Relaxed structures from a DFT study of Rh substituting for Al at the coincidence interface of RhAl(110) with O-terminated α-quartz SiO2(0001)

They can include metastable forms and reference structures, such as a clean host or a free molecule. Learned potentials proposed many of the starting structures, and made any amorphous part.

A periodic cell (Al63Rh65), relaxed in r2SCAN:
128
Lattice="11.9142 0 0 0 11.9142 0 0 0 11.9142" pbc="T T T"
Rh 5.964 0.002 0.002
Rh 8.926 0.002 0.002
Rh 5.965 2.976 0.002
Rh 8.927 2.976 0.002
Rh 0.001 5.964 0.003
Rh 2.975 5.964 0.003
Rh 5.958 5.959 0.002
Rh 8.933 5.959 0.002
Rh 0.002 8.928 0.003
Rh 2.975 8.928 0.003
Rh 5.958 8.933 0.002
Rh 8.933 8.933 0.001
Rh 1.488 1.489 1.49
Al 4.399 1.489 1.489
Al 7.445 1.489 1.49
Al 10.492 1.489 1.49
Al 1.489 4.396 1.49
Al 4.469 4.469 1.489
Al 7.445 4.463 1.489
Al 10.422 4.47 1.49
Al 1.488 7.446 1.49
Al 4.462 7.446 1.489
Al 7.445 7.446 1.49
Al 10.429 7.446 1.49
Al 4.469 10.422 1.489
Al 7.445 10.429 1.49
Al 10.422 10.423 1.49
Al 1.487 10.496 1.49
Rh 5.964 0.002 2.977
Rh 8.926 0.002 2.977
Rh 3.021 3.016 3.024
Rh 5.965 2.977 2.978
Rh 8.927 2.976 2.977
Rh 11.873 3.017 3.024
Rh 0.001 5.964 2.977
Rh 2.975 5.964 2.977
Rh 5.958 5.959 2.978
Rh 8.933 5.959 2.978
Rh 0.002 8.928 2.976
Rh 2.975 8.928 2.977
Rh 5.958 8.933 2.978
Rh 8.932 8.933 2.978
Rh 3.02 11.875 3.022
Rh 11.87 11.876 3.025
Al 1.488 1.489 4.404
Al 4.471 1.489 4.473
Al 7.445 1.489 4.464
Al 10.42 1.489 4.473
Al 1.489 4.47 4.471
Al 4.471 4.473 4.473
Al 7.446 4.464 4.463
Al 10.419 4.473 4.473
Al 1.488 7.446 4.463
Al 4.462 7.446 4.463
Al 7.446 7.446 4.468
Al 10.429 7.446 4.463
Al 1.488 10.422 4.471
Al 4.472 10.419 4.473
Al 7.445 10.429 4.463
Al 10.419 10.42 4.473
Rh 0.001 0.001 5.967
Rh 2.976 0.002 5.966
Rh 5.959 0 5.96
Rh 8.932 0 5.961
Rh 0 2.977 5.967
Rh 2.976 2.977 5.967
Rh 5.959 2.978 5.96
Rh 8.932 2.978 5.96
Rh 0 5.959 5.96
Rh 2.977 5.96 5.96
Rh 5.956 5.956 5.957
Rh 8.936 5.957 5.957
Rh 0 8.932 5.96
Rh 2.977 8.933 5.959
Rh 5.955 8.935 5.956
Rh 8.935 8.936 5.957
Al 1.488 1.489 7.447
Al 4.463 1.489 7.447
Al 7.445 1.489 7.447
Al 10.428 1.489 7.447
Al 1.488 4.464 7.447
Al 4.462 4.464 7.447
Al 7.445 4.469 7.447
Al 10.428 4.464 7.447
Al 1.488 7.446 7.447
Al 4.467 7.446 7.447
Al 7.445 7.446 7.447
Al 10.424 7.446 7.447
Al 1.488 10.429 7.447
Al 4.462 10.428 7.447
Al 7.445 10.423 7.447
Al 10.429 10.428 7.447
Rh 0 0.002 8.927
Rh 2.976 0.001 8.927
Rh 5.959 0 8.934
Rh 8.932 0.001 8.934
Rh 0 2.976 8.928
Rh 2.976 2.977 8.927
Rh 5.959 2.978 8.933
Rh 8.932 2.978 8.934
Rh 0 5.959 8.934
Rh 2.976 5.96 8.934
Rh 5.955 5.956 8.937
Rh 8.935 5.957 8.937
Rh 0 8.933 8.934
Rh 2.977 8.933 8.934
Rh 5.955 8.936 8.937
Rh 8.935 8.936 8.937
Al 4.471 1.489 10.421
Al 7.445 1.489 10.43
Al 10.419 1.489 10.421
Al 1.488 4.471 10.423
Al 4.471 4.472 10.421
Al 7.445 4.463 10.43
Al 10.419 4.473 10.421
Al 1.488 7.446 10.431
Al 4.462 7.446 10.431
Al 7.445 7.446 10.425
Al 10.429 7.446 10.431
Al 1.488 10.422 10.422
Al 4.472 10.419 10.421
Al 7.445 10.429 10.43
Al 10.419 10.419 10.421
Al 1.488 1.489 10.49
Rh 3.02 3.016 11.869
Rh 11.871 3.017 11.872
Rh 3.018 11.875 11.87
Rh 11.87 11.876 11.87

A periodic cell (Al60O72Rh62Si30), relaxed in r2SCAN with the first 38 atoms held:
224
Lattice="0 8.4245 0 -14.8926 0 0 0.5693 0.2004 23.4122" pbc="T T T"
Al -10.177 3.389 0.026
Al -4.3 7.672 0.021
Rh -2.67 1.131 0.125
Al -13.15 7.569 0.123
Rh -14.691 1.071 0.217
Rh -8.863 1.084 0.192
Rh -11.723 1.167 0.22
Rh -5.828 1.233 0.186
Rh -11.788 5.259 0.218
Rh -14.634 5.407 0.199
Rh -8.808 5.444 0.193
Rh -5.75 5.397 0.224
Rh -2.781 5.425 0.198
Si -7.641 7.001 20.704
Si -2.621 7.114 20.727
Si -10.2 2.523 20.787
Si -0.187 2.791 20.788
Si -5.125 2.963 20.756
Si -12.622 6.789 20.821
O -1.437 8.027 21.31
O -3.936 3.695 21.536
O -11.61 2.44 21.59
O -14.025 6.661 21.62
O -8.972 6.839 21.62
O -6.437 7.47 21.654
O -1.427 2.673 21.831
O -6.325 2.757 21.832
O -9.073 2.814 21.922
O -14.063 3.468 21.922
O -3.625 6.866 21.979
O -11.574 7.216 22.04
Al -0.347 7.653 22.608
Al -12.498 3.417 22.828
Al -9.851 7.687 22.899
Al -3.614 3.521 23.243
Al -6.742 3.625 23.315
Al -0.682 3.595 23.274
Al -6.664 7.776 23.361
Al -1.283 1.239 2.149
Al -7.275 1.262 2.134
Al -4.249 1.269 2.087
Rh -2.762 3.34 2.114
Rh -14.689 3.363 2.131
Al -7.249 5.485 2.13
Al -1.293 5.472 2.121
Al -13.205 1.26 2.176
Al -10.226 1.251 2.174
Rh -11.708 3.347 2.186
Rh -8.716 3.377 2.156
Rh -5.75 3.372 2.155
Al -13.199 5.45 2.198
Al -10.231 5.479 2.169
Al -4.257 5.47 2.156
Rh -14.701 7.542 2.191
Rh -11.681 7.566 2.183
Rh -8.728 7.582 2.183
Rh -5.752 7.598 2.159
Rh -2.784 7.598 2.164
Rh -5.753 1.271 4.247
Al -13.2 3.361 4.226
Al -10.223 3.374 4.222
Al -7.229 3.379 4.217
Al -4.255 3.365 4.201
Al -1.274 3.364 4.195
Rh -2.769 5.467 4.243
Al -13.196 7.572 4.214
Al -10.198 7.581 4.248
Al -7.249 7.589 4.216
Al -4.248 7.589 4.208
Al -1.293 7.57 4.237
Rh -14.688 1.247 4.264
Rh -11.7 1.263 4.285
Rh -8.727 1.287 4.274
Rh -2.768 1.272 4.255
Rh -14.693 5.472 4.274
Rh -11.702 5.48 4.284
Rh -8.721 5.48 4.273
Rh -5.751 5.493 4.263
Al -4.289 1.268 6.34
Rh -14.66 3.375 6.296
Rh -11.687 3.385 6.339
Rh -8.725 3.392 6.335
Rh -5.766 3.389 6.322
Rh -2.785 3.377 6.293
Rh -14.67 7.57 6.326
Rh -11.698 7.587 6.338
Rh -8.714 7.6 6.343
Rh -5.76 7.594 6.325
Rh -2.775 7.576 6.309
Al -13.17 1.262 6.366
Al -10.2 1.276 6.394
Al -7.236 1.273 6.38
Al -1.271 1.3 6.424
Al -1.283 5.444 6.413
Al -13.194 5.478 6.396
Al -10.206 5.485 6.388
Al -7.235 5.496 6.39
Al -4.254 5.484 6.37
Rh -14.548 1.192 8.43
Rh -2.864 1.188 8.364
Rh -11.658 1.286 8.434
Rh -5.776 1.267 8.445
Al -13.212 3.365 8.427
Al -7.256 3.384 8.428
Al -4.296 3.365 8.384
Rh -8.714 5.512 8.443
Rh -2.791 5.485 8.42
Al -10.218 7.597 8.432
Al -4.329 7.562 8.449
Al -1.225 7.593 8.419
Rh -8.713 1.272 8.454
Al -10.202 3.384 8.469
Rh -14.663 5.478 8.478
Rh -11.685 5.474 8.461
Rh -5.76 5.507 8.466
Al -13.164 7.555 8.484
Al -7.217 7.61 8.514
Rh -1.242 3.289 8.58
Rh -11.732 3.305 10.401
Rh -5.803 3.327 10.41
Rh -8.714 3.356 10.389
Rh -2.997 3.52 10.372
Rh -8.773 7.543 10.404
Rh -11.691 7.574 10.403
Rh -2.711 7.573 10.361
Rh -1.368 1.442 10.487
Rh -14.543 3.457 10.497
Rh 0.17 7.531 10.497
Rh -5.702 7.624 10.56
Al -10.232 1.343 10.696
Al -4.127 1.268 10.714
Al -7.255 5.582 10.669
Al -13.239 1.216 10.756
Al -1.317 5.391 10.779
Al -10.165 5.469 10.789
Al -13.156 5.566 10.769
Al -7.19 1.285 10.917
Al -4.258 5.599 10.982
O -9.837 0.311 12.114
O -12.665 4.507 12.164
O -7.064 4.655 12.192
O -13.34 1.496 12.479
O -10.388 5.65 12.53
O -4.066 1.428 12.56
O -7.584 1.453 12.642
Al -1.774 7.42 12.575
Al -3.983 3.277 12.663
O -1.415 5.615 12.683
O -4.587 5.145 12.772
O -5.476 7.639 12.797
O -0.216 8.029 12.978
Si -8.761 0.584 13.322
Si -11.508 4.798 13.306
Si -6.064 4.814 13.439
Si -4.496 0.191 13.532
Si -13.957 0.555 13.612
O -2.566 3.376 13.624
O -10.791 3.473 13.907
O -8.161 7.631 13.925
O -5.458 3.324 13.989
Si -1.611 4.591 13.955
O -2.993 7.811 13.991
O -12.765 8.068 14.233
O -0.213 3.989 14.487
O -9.549 1.281 14.555
O -12.239 5.515 14.557
O -6.81 5.499 14.685
O 0.25 1.38 14.823
O -4.919 0.934 14.915
Si -10.299 2.573 15.148
O -2.257 5.534 15.111
Si -7.73 6.762 15.196
Si -12.668 6.87 15.304
Si -5.351 2.417 15.389
Si -0.172 2.748 15.537
Si -2.779 6.995 15.481
O -11.603 2.194 16.028
O -6.798 2.408 16.039
O -9.081 6.341 15.989
O -14.116 6.719 16.015
O -4.221 6.94 16.139
O -1.623 2.562 16.215
O -9.257 3.302 16.165
O -4.23 3.072 16.343
O -6.79 7.542 16.259
O -11.572 7.188 16.44
O -1.658 7.706 16.387
O -14.005 3.122 16.682
Si -7.923 3.016 17.03
Si -10.111 6.971 17.075
Si -0.274 7.229 17.122
Si -5.45 7.337 17.129
Si -12.521 2.807 17.202
Si -2.846 2.927 17.191
O -7.411 4.408 17.649
O -9.623 8.417 17.591
O -11.935 4.191 17.778
O -5.141 0.312 17.868
O 0.286 8.502 17.944
O -2.541 4.308 17.973
O -0.542 6.005 18.132
O -8.124 1.982 18.248
O -5.567 6.141 18.194
O -2.985 1.741 18.27
O -12.59 1.733 18.403
O -10.197 6.014 18.382
Si -8.866 0.68 18.836
Si -6.468 4.966 18.837
Si -4.045 0.754 18.98
Si -11.111 4.843 18.998
Si -1.426 4.941 18.962
Si -13.613 0.685 19.062
O -5.546 3.785 19.419
O -0.459 3.774 19.543
O -3.298 7.838 19.456
O -7.83 8.068 19.492
O -10.197 3.737 19.715
O -12.713 7.943 19.714
O -9.901 1.144 19.998
O -7.358 5.554 20.038
O -12.143 5.428 20.115
O 0.429 1.422 20.223
O -4.72 1.477 20.238
O -2.111 5.671 20.211

A periodic cell (Al60O72Rh62Si30), relaxed in r2SCAN with the first 38 atoms held:
224
Lattice="0 8.4245 0 -14.8926 0 0 0.5693 0.2004 23.4122" pbc="T T T"
Al -10.177 3.389 0.026
Al -4.3 7.672 0.021
Rh -2.67 1.131 0.125
Al -13.15 7.569 0.123
Rh -14.691 1.071 0.217
Rh -8.863 1.084 0.192
Rh -11.723 1.167 0.22
Rh -5.828 1.233 0.186
Rh -11.788 5.259 0.218
Rh -14.634 5.407 0.199
Rh -8.808 5.444 0.193
Rh -5.75 5.397 0.224
Rh -2.781 5.425 0.198
Si -7.641 7.001 20.704
Si -2.621 7.114 20.727
Si -10.2 2.523 20.787
Si -0.187 2.791 20.788
Si -5.125 2.963 20.756
Si -12.622 6.789 20.821
O -1.437 8.027 21.31
O -3.936 3.695 21.536
O -11.61 2.44 21.59
O -14.025 6.661 21.62
O -8.972 6.839 21.62
O -6.437 7.47 21.654
O -1.427 2.673 21.831
O -6.325 2.757 21.832
O -9.073 2.814 21.922
O -14.063 3.468 21.922
O -3.625 6.866 21.979
O -11.574 7.216 22.04
Al -0.347 7.653 22.608
Al -12.498 3.417 22.828
Al -9.851 7.687 22.899
Al -3.614 3.521 23.243
Al -6.742 3.625 23.315
Al -0.682 3.595 23.274
Al -6.664 7.776 23.361
Al -1.288 1.246 2.146
Al -7.277 1.266 2.136
Al -4.255 1.274 2.084
Rh -2.769 3.346 2.114
Rh -14.693 3.37 2.131
Al -7.252 5.489 2.13
Al -1.297 5.476 2.119
Al -13.205 1.265 2.172
Al -10.227 1.255 2.175
Rh -11.708 3.351 2.185
Rh -8.718 3.38 2.159
Rh -5.757 3.377 2.157
Al -13.202 5.455 2.196
Al -10.232 5.483 2.167
Al -4.261 5.474 2.156
Rh -14.705 7.546 2.191
Rh -11.683 7.57 2.184
Rh -8.73 7.586 2.185
Rh -5.756 7.602 2.162
Rh -2.79 7.601 2.168
Al -13.203 3.369 4.218
Al -10.225 3.378 4.223
Al -7.233 3.384 4.227
Al -4.267 3.373 4.199
Al -1.283 3.371 4.188
Al -13.201 7.581 4.211
Al -10.202 7.589 4.249
Al -7.256 7.596 4.22
Al -4.258 7.597 4.212
Al -1.301 7.581 4.227
Rh -14.692 1.262 4.257
Rh -11.706 1.27 4.285
Rh -8.732 1.293 4.278
Rh -5.757 1.279 4.254
Rh -2.782 1.284 4.255
Rh -14.699 5.477 4.277
Rh -11.705 5.486 4.283
Rh -8.727 5.485 4.277
Rh -5.758 5.499 4.267
Rh -2.777 5.472 4.251
Rh -14.689 3.379 6.309
Rh -11.703 3.387 6.334
Rh -8.734 3.397 6.344
Rh -5.761 3.392 6.338
Rh -2.782 3.381 6.308
Rh -14.685 7.59 6.32
Rh -11.707 7.6 6.335
Rh -5.771 7.605 6.329
Rh -2.786 7.596 6.318
Al -13.19 1.272 6.369
Al -10.21 1.282 6.397
Al -7.244 1.282 6.386
Al -4.283 1.279 6.364
Al -1.29 1.27 6.37
Al -13.196 5.488 6.375
Al -10.216 5.491 6.392
Al -7.244 5.499 6.394
Al -4.269 5.491 6.366
Al -1.297 5.488 6.391
Rh -8.724 7.606 6.35
Rh -14.651 1.265 8.409
Rh -11.692 1.293 8.436
Rh -2.803 1.258 8.402
Al -13.192 3.382 8.416
Al -7.263 3.391 8.443
Al -4.288 3.388 8.432
Al -1.282 3.382 8.384
Rh -14.662 5.492 8.441
Rh -11.708 5.482 8.445
Rh -8.725 5.518 8.448
Rh -2.807 5.5 8.423
Al -13.189 7.597 8.448
Al -10.236 7.601 8.445
Al -4.34 7.596 8.429
Al -1.246 7.592 8.431
Rh -8.727 1.279 8.458
Rh -5.769 1.276 8.451
Al -10.217 3.395 8.483
Rh -5.763 5.509 8.464
Al -7.229 7.618 8.525
Rh 0.169 3.333 10.318
Rh -2.797 7.569 10.334
Rh -11.766 3.307 10.403
Rh -5.764 3.317 10.414
Rh -8.72 3.35 10.401
Rh -2.82 3.388 10.354
Rh -11.741 7.549 10.387
Rh -8.791 7.543 10.411
Rh 0.234 7.569 10.429
Rh -1.323 1.258 10.631
Rh -5.71 7.599 10.551
Al -10.263 1.327 10.698
Al -4.144 1.252 10.699
Rh -1.289 5.437 10.722
Al -7.26 5.579 10.659
Al -13.268 1.267 10.778
Al -13.308 5.457 10.803
Al -10.199 5.469 10.771
Al -7.185 1.267 10.917
Al -4.171 5.528 10.886
O -9.835 0.317 12.117
O -12.653 4.501 12.182
O -7.047 4.649 12.175
O -4.08 1.401 12.547
O -13.266 1.48 12.509
O -10.385 5.666 12.512
Al -1.732 7.402 12.547
O -7.576 1.453 12.641
Al -3.973 3.23 12.665
O -4.547 5.072 12.674
O -1.368 5.678 12.831
O -5.458 7.586 12.793
O -0.249 8.132 13.004
Si -8.757 0.586 13.323
Si -11.486 4.798 13.301
Si -6.026 4.816 13.402
Si -4.489 0.154 13.527
Si -13.93 0.567 13.636
O -2.517 3.347 13.555
O -10.741 3.477 13.883
O -8.151 7.631 13.915
O -5.425 3.33 13.985
Si -1.615 4.578 13.989
O -2.995 7.775 13.975
O -12.77 8.02 14.226
O -0.221 3.992 14.549
O -9.544 1.276 14.561
O -12.203 5.485 14.577
O -6.755 5.517 14.651
O -4.927 0.924 14.893
O 0.338 1.399 14.875
Si -10.293 2.577 15.141
O -2.357 5.448 15.157
Si -7.704 6.758 15.179
Si -12.646 6.841 15.312
Si -5.345 2.406 15.381
Si -2.78 6.958 15.467
Si -0.157 2.744 15.58
O -11.617 2.222 16.004
O -6.796 2.412 16.021
O -9.05 6.327 15.979
O -14.079 6.679 16.045
O -1.621 2.523 16.224
O -9.256 3.295 16.171
O -4.21 6.973 16.154
O -4.222 3.046 16.34
O -6.779 7.544 16.25
O -1.624 7.664 16.334
O -11.539 7.185 16.43
O -14.015 3.137 16.744
Si -7.915 3.014 17.025
Si -10.08 6.962 17.064
Si -0.26 7.212 17.116
Si -5.447 7.345 17.133
Si -12.515 2.811 17.207
Si -2.841 2.909 17.195
O -7.401 4.405 17.643
O -9.597 8.411 17.582
O -11.916 4.188 17.786
O -5.157 0.32 17.881
O 0.285 8.496 17.935
O -2.538 4.291 17.976
O -0.552 6.006 18.141
O -8.109 1.981 18.245
O -5.565 6.143 18.194
O -2.986 1.732 18.282
O -12.57 1.715 18.392
O -10.174 6.011 18.377
Si -8.857 0.682 18.832
Si -6.465 4.967 18.835
Si -4.052 0.751 18.988
Si -11.094 4.848 19
Si -1.431 4.937 18.965
Si -13.611 0.683 19.052
O -5.544 3.785 19.42
O -3.305 7.834 19.458
O -7.825 8.072 19.497
O -0.459 3.779 19.55
O -10.185 3.743 19.724
O -12.718 7.941 19.714
O -9.899 1.149 19.989
O -7.357 5.555 20.035
O -12.131 5.433 20.113
O 0.432 1.428 20.21
O -4.72 1.475 20.249
O -2.118 5.668 20.213

A periodic cell (Al60O72Rh62Si30), relaxed in r2SCAN with the first 38 atoms held:
224
Lattice="0 8.4245 0 -14.8926 0 0 0.5693 0.2004 23.4122" pbc="T T T"
Al -10.177 3.389 0.026
Al -4.3 7.672 0.021
Rh -2.67 1.131 0.125
Al -13.15 7.569 0.123
Rh -14.691 1.071 0.217
Rh -8.863 1.084 0.192
Rh -11.723 1.167 0.22
Rh -5.828 1.233 0.186
Rh -11.788 5.259 0.218
Rh -14.634 5.407 0.199
Rh -8.808 5.444 0.193
Rh -5.75 5.397 0.224
Rh -2.781 5.425 0.198
Si -7.641 7.001 20.704
Si -2.621 7.114 20.727
Si -10.2 2.523 20.787
Si -0.187 2.791 20.788
Si -5.125 2.963 20.756
Si -12.622 6.789 20.821
O -1.437 8.027 21.31
O -3.936 3.695 21.536
O -11.61 2.44 21.59
O -14.025 6.661 21.62
O -8.972 6.839 21.62
O -6.437 7.47 21.654
O -1.427 2.673 21.831
O -6.325 2.757 21.832
O -9.073 2.814 21.922
O -14.063 3.468 21.922
O -3.625 6.866 21.979
O -11.574 7.216 22.04
Al -0.347 7.653 22.608
Al -12.498 3.417 22.828
Al -9.851 7.687 22.899
Al -3.614 3.521 23.243
Al -6.742 3.625 23.315
Al -0.682 3.595 23.274
Al -6.664 7.776 23.361
Al -1.287 1.244 2.145
Al -7.277 1.265 2.138
Al -4.256 1.273 2.083
Rh -2.768 3.344 2.111
Rh -14.689 3.369 2.13
Al -7.254 5.488 2.131
Al -1.295 5.475 2.117
Al -13.201 1.265 2.169
Al -10.226 1.254 2.177
Rh -11.706 3.351 2.188
Rh -8.718 3.379 2.161
Rh -5.758 3.375 2.157
Al -13.199 5.454 2.196
Al -10.23 5.483 2.169
Al -4.262 5.472 2.155
Rh -14.702 7.545 2.191
Rh -11.683 7.57 2.187
Rh -8.731 7.585 2.188
Rh -5.756 7.6 2.162
Rh -2.789 7.6 2.164
Rh -2.782 1.283 4.247
Al -13.198 3.369 4.222
Al -10.225 3.378 4.228
Al -7.232 3.382 4.23
Al -4.268 3.372 4.196
Al -1.279 3.37 4.181
Rh -2.776 5.468 4.242
Al -13.197 7.578 4.216
Al -7.255 7.594 4.223
Al -4.258 7.594 4.21
Al -1.298 7.577 4.223
Rh -14.684 1.26 4.252
Rh -11.707 1.269 4.29
Rh -8.732 1.292 4.283
Rh -5.756 1.276 4.255
Rh -14.695 5.476 4.277
Rh -11.705 5.485 4.286
Rh -8.726 5.485 4.28
Rh -5.757 5.497 4.267
Al -10.204 7.587 4.255
Al -1.277 1.264 6.322
Rh -14.684 3.379 6.315
Rh -11.705 3.388 6.345
Rh -8.735 3.398 6.345
Rh -5.754 3.391 6.339
Rh -2.779 3.38 6.295
Rh -14.679 7.585 6.326
Rh -11.712 7.596 6.347
Rh -5.765 7.601 6.331
Rh -2.783 7.584 6.302
Al -13.193 1.269 6.381
Al -10.214 1.281 6.402
Al -7.241 1.281 6.385
Al -4.279 1.273 6.368
Al -13.195 5.487 6.388
Al -10.217 5.49 6.396
Al -7.24 5.498 6.396
Al -4.265 5.489 6.373
Al -1.294 5.485 6.373
Rh -8.726 7.604 6.353
Rh -2.726 1.231 8.36
Rh -11.707 1.291 8.442
Rh -8.731 1.282 8.45
Rh 0.205 1.258 8.409
Al -13.209 3.378 8.433
Al -7.262 3.394 8.435
Al -4.256 3.351 8.425
Al -1.284 3.37 8.378
Rh -14.675 5.493 8.438
Rh -2.781 5.496 8.4
Al -4.324 7.616 8.44
Al -1.237 7.583 8.44
Rh -5.781 1.269 8.455
Al -10.216 3.391 8.492
Rh -11.711 5.481 8.462
Rh -8.728 5.517 8.452
Rh -5.758 5.513 8.463
Al -13.211 7.598 8.479
Al -10.238 7.603 8.45
Al -7.228 7.613 8.52
Rh 0.124 3.376 10.343
Rh -11.771 3.294 10.407
Rh -8.701 3.346 10.405
Rh -5.73 3.379 10.37
Rh -2.774 3.51 10.364
Rh -2.751 7.461 10.374
Rh -11.747 7.565 10.396
Rh -8.777 7.553 10.407
Rh 0.176 7.504 10.497
Rh -5.702 7.583 10.549
Al -13.297 1.252 10.73
Al -10.243 1.327 10.698
Rh -4.074 1.276 10.651
Rh -1.464 1.282 10.676
Al -7.262 5.573 10.682
Al -1.278 5.43 10.827
Al -13.221 5.46 10.76
Al -10.181 5.478 10.759
Al -7.086 1.295 10.938
Al -4.278 5.52 10.888
O -9.804 0.333 12.122
O -12.646 4.504 12.181
O -7.164 4.685 12.234
O -13.334 1.486 12.461
O -10.381 5.683 12.497
O -7.53 1.45 12.649
Al -1.751 7.494 12.588
O -4.047 1.412 12.69
Al -4.049 3.2 12.666
O -4.628 5.038 12.67
O -1.406 5.679 12.697
O -5.461 7.56 12.812
O -0.182 8.017 13.041
Si -8.728 0.602 13.327
Si -11.484 4.826 13.295
Si -6.097 4.795 13.423
O -2.539 3.397 13.462
Si -4.522 0.142 13.559
Si -13.926 0.572 13.625
O -10.745 3.515 13.903
Si -1.627 4.605 13.918
O -8.143 7.647 13.941
O -5.481 3.308 14
O -2.998 7.787 14.003
O -12.725 8.107 14.261
O -0.234 4.013 14.475
O -12.21 5.545 14.548
O -9.519 1.317 14.55
O -6.775 5.508 14.694
O 0.279 1.417 14.821
O -4.984 0.883 14.939
Si -10.288 2.598 15.144
O -2.335 5.474 15.096
Si -7.716 6.76 15.203
Si -12.643 6.888 15.31
Si -5.377 2.383 15.396
Si -0.173 2.776 15.527
Si -2.79 6.956 15.48
O -11.613 2.222 15.998
O -9.075 6.335 15.983
O -14.093 6.719 16.014
O -6.819 2.403 16.053
O -1.634 2.569 16.183
O -9.269 3.313 16.193
O -4.222 6.935 16.157
O -4.235 3.04 16.325
O -6.796 7.532 16.287
O -1.647 7.655 16.364
O -11.558 7.191 16.459
O -14.013 3.158 16.678
Si -7.931 3.024 17.048
Si -10.093 6.967 17.078
Si -0.264 7.209 17.116
Si -5.449 7.337 17.145
Si -12.528 2.817 17.186
Si -2.849 2.918 17.175
O -9.603 8.415 17.59
O -7.405 4.417 17.652
O -11.933 4.19 17.782
O -5.143 0.317 17.876
O 0.269 8.486 17.949
O -2.547 4.299 17.964
O -0.533 5.98 18.12
O -5.558 6.145 18.218
O -2.975 1.733 18.257
O -8.126 1.995 18.271
O -12.604 1.722 18.369
O -10.183 6.009 18.385
Si -8.863 0.683 18.842
Si -6.465 4.969 18.845
Si -4.039 0.756 18.98
Si -11.106 4.843 18.998
Si -1.432 4.933 18.955
Si -13.618 0.681 19.053
O -5.547 3.782 19.42
O -0.468 3.768 19.542
O -3.294 7.84 19.456
O -7.825 8.071 19.497
O -10.195 3.736 19.716
O -12.716 7.944 19.713
O -9.906 1.14 20
O -7.36 5.552 20.044
O -12.139 5.43 20.114
O 0.434 1.426 20.217
O -4.708 1.481 20.238
O -2.114 5.673 20.2
